Relaxed structures from a DFT study of these cases:
- bulk wurtzite GaN; stress-free
- bulk NiAs-type WN; stress-free
- a shorted capacitor of wurtzite GaN (0001) between N-ended WN(0001) electrodes; 8 cation planes thick, NiAs-type WN strained to fit the film, abrupt single-domain model

They can include metastable forms, forms that only their symmetry keeps from distorting, and reference structures, such as a clean host or a free molecule. Many lattices were held, and may come from another functional. Learned potentials proposed many of the starting structures, and made any amorphous part.

A periodic stack of film and electrode (24 Ga, 40 N and 12 W atoms), relaxed in r2SCAN+rVV10 with its third lattice vector free:
76
Lattice="0 5.5101 0 -4.7719 2.7551 0 1.8827 -1.6985 31.5518" pbc="T T T"
Ga -1.584 2.623 0.251
N 0.046 -0.03 1.849
N -3.183 5.473 1.847
N -1.573 2.739 2.102
Ga -1.57 6.341 2.544
Ga -3.204 3.676 2.579
Ga 0.066 3.673 2.57
N -1.561 0.869 4.503
N -3.167 3.654 4.526
N 0.044 3.653 4.52
Ga -1.561 2.723 5.122
Ga 0.028 -0.029 5.17
Ga -3.149 5.484 5.17
N 0.032 -0.028 7.114
N -1.557 2.725 7.084
N -3.147 5.483 7.114
Ga -1.557 0.894 7.745
Ga -3.143 3.642 7.74
Ga 0.029 3.643 7.741
N -1.563 0.897 9.692
N -3.152 3.649 9.689
N 0.026 3.649 9.69
Ga 0.028 -0.023 10.326
Ga -1.564 2.732 10.33
Ga -3.154 5.487 10.326
N 0.026 -0.021 12.274
N -1.567 2.734 12.277
N -3.157 5.491 12.275
Ga -1.564 0.897 12.913
Ga -3.157 3.655 12.913
Ga 0.023 3.653 12.913
N -1.57 0.889 14.861
N 0.009 3.645 14.86
N -3.167 3.654 14.861
Ga 0.023 -0.032 15.501
Ga -1.584 2.725 15.5
Ga -3.168 5.495 15.498
N 0.031 -0.05 17.448
N -1.604 2.707 17.448
N -3.172 5.501 17.446
Ga -1.562 0.869 18.107
Ga -0.009 3.624 18.117
Ga -3.175 3.662 18.107
N -0.868 0.435 19.97
N -3.205 1.781 19.975
N -0.759 3.193 19.971
N -3.205 4.476 19.967
W -0.028 1.782 21.246
W -2.393 3.15 21.231
W -0.02 4.557 21.239
W -2.427 5.905 21.235
N -0.832 0.416 22.647
N -0.805 3.164 22.647
N -3.218 4.52 22.614
N -3.188 1.782 22.679
W -2.402 3.231 24.121
W 0.014 4.544 24.148
W -2.413 5.839 24.123
W 0.066 1.773 24.281
N -1.624 1.775 25.432
N 0.81 0.385 25.605
N 0.803 3.177 25.608
N -1.562 4.539 25.667
W -2.298 3.131 27.043
W 0.056 4.542 27.041
W -2.307 5.943 27.052
N -1.31 1.778 28.017
N 0.946 0.379 28.309
N -1.484 4.538 28.252
N 0.933 3.214 28.35
W 0.329 1.785 29.328
N -1.143 1.913 30.777
N 1.748 1.912 30.833
N 0.296 -0.744 30.962
Ga -2.881 1.064 31.369
Ga -1.294 3.825 31.359
